Relaxed surfaces of RbSi2P3 (C2/c)

Miller indices refer to the conventional cell with roughly a = 10.2 Å, b = 10.2 Å, c = 21.8 Å, beta = 96.8°. A slab's termination, or an adsorbate's site, needn't be the most stable one. Unless it was free, the lattice is the bulk crystal's, which may come from another functional.

A (010) slab (72 P, 24 Rb and 48 Si atoms), relaxed in r2SCAN with the first 48 atoms held:
144
Lattice="10.2082 0 0 -2.5544 21.637 0 0 0 30.0726" pbc="T T F"
Si 1.914 2.821 13.122
Si -0.639 5.409 13.099
Si 4.465 5.409 13.144
Si 7.017 7.998 13.122
P 1.909 12.316 13.123
Rb 7.02 12.27 13.117
P -0.706 14.869 13.053
P 7.082 17.587 13.053
P 4.468 20.139 13.123
Rb -0.643 20.185 13.117
P 4.534 14.839 13.191
P 1.843 17.617 13.191
P 5.811 4.02 14.327
P 3.12 6.798 14.327
P 3.186 1.498 14.394
Rb 8.297 1.452 14.401
P 5.745 9.321 14.394
Rb 0.634 9.367 14.401
Si 0.636 13.639 14.396
Si -1.916 16.228 14.418
Si 3.188 16.228 14.374
Si 5.74 18.816 14.396
P 0.571 4.05 14.464
P 8.36 6.768 14.464
P 6.946 14.839 15.602
P -0.57 17.616 15.602
Si 4.465 2.809 15.673
Si 1.936 5.41 15.673
Si 6.995 5.409 15.673
Si 4.466 8.009 15.673
P -0.636 12.317 15.668
Rb 4.461 12.266 15.675
P 1.979 14.868 15.738
P 4.398 17.587 15.738
P 7.013 20.138 15.668
Rb 1.916 20.189 15.675
Rb 0.634 1.448 16.946
P 8.36 4.05 16.883
P 0.571 6.769 16.883
Rb 8.297 9.371 16.946
Si 8.292 13.628 16.948
Si 0.613 16.227 16.948
Si 5.763 16.228 16.948
Si -1.916 18.828 16.948
P 5.745 1.499 16.953
P 3.119 4.021 17.019
P 5.812 6.798 17.019
P 3.186 9.32 16.953
Rb 1.684 13.889 6.844
Rb 4.692 18.566 6.844
Si 4.465 5.409 7.69
P 4.533 15.17 7.798
P 1.844 17.285 7.798
P 7.277 13.115 7.943
P -1.406 14.513 7.925
P 7.783 17.943 7.925
P -0.9 19.341 7.943
Si 7.905 3.654 7.999
Si 1.026 7.165 7.999
Si -0.639 5.409 8.339
Rb 2.501 1.016 8.87
Rb 6.43 9.803 8.87
P 5.891 4.234 8.993
P 3.04 6.584 8.993
P 8.419 1.79 9.077
P 0.512 9.029 9.077
Si 3.188 16.228 9.199
P 0.842 4.029 9.325
P 8.089 6.789 9.325
Si 5.593 13.941 9.288
Si 0.783 18.514 9.288
Si -1.916 16.228 9.373
Rb -0.305 12.164 10.485
P 4.55 12.351 10.498
P 1.875 14.822 10.453
P 4.502 17.633 10.453
P 1.827 20.105 10.498
Rb 6.681 20.292 10.485
Si 9.687 2.818 10.594
Si 1.954 5.444 10.631
Si 6.977 5.374 10.631
Si -0.756 8 10.594
P 6.978 14.995 10.705
P -0.601 17.461 10.705
Rb 5.673 1.43 11.582
Rb 3.258 9.388 11.582
P 3.31 4.053 11.776
P 5.621 6.766 11.776
Si 3.206 13.599 11.8
Si 3.17 18.856 11.8
P 0.661 1.456 11.887
P 8.25 3.985 11.918
P 0.681 6.834 11.918
P 8.27 9.363 11.887
Si 0.738 16.146 11.879
Si 5.638 16.31 11.879
Si -0.639 5.409 18.129
Si 4.465 5.409 18.222
P 7.044 12.261 18.184
P 4.474 14.875 18.199
P 1.902 17.58 18.199
P -0.668 20.195 18.184
Si 6.985 2.847 18.29
Si 1.946 7.971 18.29
Rb 1.813 12.322 18.35
P -0.573 14.842 18.322
P 6.949 17.613 18.322
Rb 4.563 20.133 18.35
P 0.644 3.911 19.118
P 8.287 6.908 19.118
Rb 3.408 1.368 19.451
Rb 5.523 9.451 19.451
Si 5.908 13.639 19.495
Si -1.916 16.228 19.536
Si 3.188 16.228 19.528
Si 0.468 18.816 19.495
P 5.728 4.197 19.665
P 3.203 6.621 19.665
P 8.115 1.562 19.765
P 0.816 9.257 19.765
Si 1.75 5.097 20.615
Si 7.181 5.721 20.615
Si 9.551 3.001 20.663
Si -0.62 7.818 20.663
P 4.504 12.402 20.749
P 1.873 20.054 20.749
P 1.888 14.879 20.886
P 7.135 14.881 20.923
P -0.758 17.575 20.923
P 4.488 17.577 20.886
Rb -1.213 12.048 21.126
Rb 7.589 20.407 21.126
Si 3.947 14.327 21.54
Si 2.429 18.128 21.54
P 0.901 2.125 22.032
P 2.513 3.525 22.012
P 8.719 4.671 22.025
P 0.212 6.147 22.025
P 6.418 7.294 22.012
P 8.03 8.694 22.032
Si 5.49 15.94 22.208
Si 0.887 16.516 22.208
Rb 5.959 2.445 22.575
Rb 2.972 8.374 22.575

A (010) slab (72 P, 24 Rb and 48 Si atoms), relaxed in r2SCAN with the first 48 atoms held:
144
Lattice="10.2082 0 0 -2.5544 21.637 0 0 0 30.0733" pbc="T T F"
P 3.186 1.498 13.121
Rb 8.297 1.452 13.127
P 5.811 4.02 13.053
P 3.12 6.798 13.053
P 5.745 9.321 13.121
Rb 0.634 9.367 13.127
Si 0.636 13.639 13.122
Si -1.916 16.228 13.145
Si 3.188 16.228 13.1
Si 5.74 18.816 13.122
P 0.571 4.05 13.191
P 8.36 6.768 13.191
P 6.946 14.839 14.328
P -0.57 17.616 14.328
Si 4.465 2.809 14.399
Si 1.936 5.41 14.4
Si 6.995 5.409 14.4
Si 4.466 8.009 14.399
P -0.636 12.317 14.395
Rb 4.461 12.266 14.401
P 7.013 20.138 14.395
Rb 1.916 20.189 14.401
P 1.979 14.868 14.464
P 4.398 17.587 14.464
P 8.36 4.05 15.609
P 0.571 6.769 15.609
Rb 0.634 1.448 15.672
P 5.745 1.499 15.679
P 3.119 4.021 15.745
P 5.812 6.798 15.745
P 3.186 9.32 15.679
Rb 8.297 9.371 15.672
Si 8.292 13.628 15.674
Si 0.613 16.227 15.674
Si 5.763 16.228 15.674
Si -1.916 18.828 15.674
Si 4.465 5.409 16.929
Rb 1.915 12.27 16.946
P 4.398 14.869 16.883
P 1.978 17.587 16.883
Rb 4.461 20.185 16.946
Si 7.018 2.821 16.951
Si -0.639 5.409 16.974
Si 1.913 7.998 16.951
P 7.013 12.316 16.953
P -0.57 14.839 17.02
P 6.947 17.617 17.02
P -0.636 20.139 16.953
Rb 2.947 2.587 7.417
Rb 5.984 8.232 7.417
Si -1.916 16.228 7.693
P 8.016 2.164 8.013
P 0.915 8.654 8.013
Si 4.843 14.472 7.959
Si 1.534 17.983 7.959
P 6.385 3.555 8.072
P 0.211 4.675 8.052
P 8.72 6.144 8.052
P 2.546 7.264 8.072
Si 3.188 16.228 8.328
Rb 0.167 11.901 8.802
Rb 6.21 20.555 8.802
P 4.305 12.596 9.036
P 6.845 15.061 8.983
P -0.469 17.394 8.983
P 2.071 19.859 9.036
P 1.718 14.854 9.332
P 4.658 17.601 9.332
Si 9.575 3.005 9.399
Si -0.644 7.814 9.399
Si 7.172 5.1 9.466
Si 1.759 5.718 9.466
P 0.813 1.568 10.293
P 8.118 9.25 10.293
P 3.206 4.192 10.414
P 5.725 6.627 10.414
Rb 5.434 1.285 10.511
Rb 3.497 9.533 10.511
Si 3.084 13.628 10.587
Si 5.777 16.192 10.632
Si 0.6 16.264 10.632
Si 3.293 18.828 10.587
P 8.284 3.91 10.955
P 0.647 6.909 10.955
Rb 7.084 12.321 11.541
Rb -0.707 20.135 11.541
Si 1.941 2.847 11.78
Si 6.99 7.972 11.78
P -0.758 14.875 11.78
P 7.134 17.58 11.78
Si -0.639 5.409 11.94
Si 4.465 5.409 11.853
P 1.888 12.273 11.889
P 4.508 14.801 11.922
P 1.869 17.655 11.922
P 4.489 20.182 11.889
Si 3.188 16.228 18.133
P 8.269 1.455 18.185
P 0.681 3.982 18.151
P 8.25 6.836 18.151
P 0.662 9.364 18.185
Si -1.916 16.228 18.22
P 5.624 4.057 18.294
P 3.307 6.762 18.294
Si 5.768 13.665 18.293
Si 0.608 18.79 18.293
Rb 3.257 1.502 18.532
Rb 5.674 9.316 18.532
P 1.903 14.728 19.118
P 4.474 17.727 19.118
Si 1.95 5.373 19.441
Si 6.981 5.445 19.441
Si 9.465 2.809 19.487
Si -0.534 8.009 19.487
Rb -0.947 12.104 19.562
Rb 7.324 20.352 19.562
P 7.033 15.01 19.659
P -0.656 17.445 19.659
P 4.64 12.387 19.781
P 1.736 20.069 19.781
Si 0.791 15.919 20.607
Si 5.586 16.537 20.607
P 8.1 4.036 20.741
P 0.831 6.783 20.741
Si 3.194 13.823 20.674
Si 3.183 18.632 20.674
P 0.478 1.778 21.037
P 8.453 9.041 21.037
P 3.018 4.243 21.09
P 5.913 6.576 21.09
Rb 6.548 1.082 21.271
Rb 2.383 9.736 21.271
Si -0.639 5.409 21.745
P 0.004 14.373 22.002
P 4.038 15.493 22.021
P 2.338 16.962 22.021
P 6.373 18.082 22.002
Si 1.016 3.654 22.115
Si 7.915 7.165 22.115
P 1.634 12.983 22.06
P 4.742 19.473 22.06
Si 4.465 5.409 22.381
Rb 6.774 13.405 22.656
Rb -0.397 19.05 22.656

A (021) slab (72 P, 24 Rb and 48 Si atoms), relaxed in r2SCAN with the first 60 atoms held:
144
Lattice="10.2082 0 0 2.5497 22.2307 0 0 0 30.5739" pbc="T T F"
Si 9.57 9.699 12.295
Si 5.741 15.472 12.344
P 3.256 5.568 12.564
Rb 4.461 22.137 12.602
P 9.572 22.091 12.598
P 8.223 5.508 12.69
Si 8.292 17.996 12.917
Si 3.188 17.986 12.961
P 5.675 8.214 13.188
P 10.916 8.211 13.327
Rb 9.565 13.842 13.275
P 4.468 13.893 13.28
Si 10.844 20.51 13.533
Si 1.914 4.063 13.588
Rb 3.193 10.732 13.847
P 8.29 10.681 13.841
P 12.05 16.363 13.794
P 7.083 16.36 13.933
Si 4.465 6.577 14.204
Si 9.57 6.588 14.16
P 4.534 19.066 14.431
Rb 8.297 2.437 14.519
P 3.186 2.483 14.523
P 9.502 19.006 14.557
Si 7.017 9.102 14.777
Si 3.188 14.875 14.826
P 5.811 4.954 15.037
P 12.117 21.505 15.075
Rb 7.02 21.553 15.093
P 0.571 4.952 15.177
Si 5.717 17.405 15.422
Si 10.867 17.406 15.422
P 3.12 7.658 15.674
P 8.36 7.597 15.801
P 1.909 13.305 15.769
Rb 7.02 13.261 15.752
Si 3.189 19.936 16.019
Si 4.465 3.466 16.069
P 5.745 10.098 16.319
Rb 10.842 10.141 16.336
P 9.502 15.805 16.287
P 4.534 15.744 16.414
Si 1.936 5.997 16.666
Si 6.995 5.996 16.666
P 7.082 18.45 16.911
Rb 0.634 1.849 16.995
P 5.745 1.897 17.013
P 12.051 18.448 17.052
Si 4.466 8.527 17.262
Si 10.845 14.301 17.311
P 8.36 4.396 17.531
P 4.468 20.919 17.565
Rb 9.565 20.965 17.57
P 3.119 4.336 17.657
Si 3.188 16.825 17.884
Si 8.292 16.814 17.928
P 10.779 7.042 18.155
Rb 4.461 12.67 18.242
P 9.572 12.722 18.247
P 5.812 7.039 18.294
Si 3.294 18.193 7.833
P 10.711 9.167 8.022
Rb 4.697 14.854 8.019
P 4.923 10.155 8.267
P 10.18 15.865 8.342
Si 6.088 21.132 8.406
Rb 8.726 11.887 8.575
P 3.254 11.426 8.742
Si 7.676 19.537 8.696
P 6.914 17.476 8.805
P 11.654 17.433 8.867
Si 7.89 6.123 9.036
Rb 3.02 3.673 9.277
Si 9.613 7.785 9.304
P 4.254 19.881 9.319
P 9.635 20.24 9.445
Si 4.68 8.403 9.48
P 8.199 4.06 9.598
Si 1.66 10.092 9.705
Rb 9.202 0.622 9.899
P 5.795 6.46 9.853
Si 8.444 16.185 9.855
P 4.335 0.338 10
P 0.823 6.18 10.066
Si 5.65 18.518 10.423
Si 10.747 18.59 10.552
P 8.216 8.857 10.733
P 7.107 14.534 10.715
Rb 2.052 14.313 10.764
P 3.11 8.887 10.959
Si 9.704 4.722 11.141
Si 8.259 21.162 11.052
P 10.796 11.27 11.316
P 4.344 16.913 11.336
Rb 5.865 11.39 11.38
P 9.656 16.931 11.557
Si 1.917 7.179 11.734
Si 7.051 7.2 11.695
Rb 5.641 3.003 11.942
P 12.208 19.645 11.92
P 0.673 3.053 12.017
P 6.924 19.588 12.023
Si 5.707 19.303 18.544
Si 7.026 2.841 18.568
P 6.951 15.115 18.562
P 3.213 9.49 18.836
Rb 8.274 9.506 18.924
P 1.912 15.26 18.979
Si 4.507 5.375 19.111
Si 9.519 5.458 19.121
P 9.605 18.074 19.147
P 8.293 1.276 19.544
Rb 3.3 1.274 19.586
P 4.431 17.728 19.575
Si 2.047 7.829 19.744
Si 8.31 13.777 19.744
P 0.557 3.75 19.765
P 5.676 3.739 20.172
Si 5.821 15.999 20.271
Si 10.674 16.498 20.276
P 6.848 20.213 20.272
Rb 2.536 20.66 20.411
P 3.331 6.258 20.808
P 8.276 6.428 20.799
P 7.251 12.129 20.81
Si 8.258 18.586 20.836
Si 9.367 2.546 21.052
Rb 1.487 12.292 21.13
Si 1.629 4.839 21.383
P 10.962 8.694 21.353
P 4.48 14.65 21.421
P 9.169 15.167 21.411
Si 7.256 4.569 21.532
Rb 5.273 9.104 21.649
Si 10.313 6.66 21.685
Si 5.356 12.674 21.756
P 7.488 16.632 21.785
P 11.429 17.788 21.998
Rb 6.276 0.456 22.286
P 9.882 19.175 22.322
P 0.78 1.612 22.357
P 2.101 3.169 22.847
P 8.258 3.262 22.897
Rb 4.427 17.422 23.253
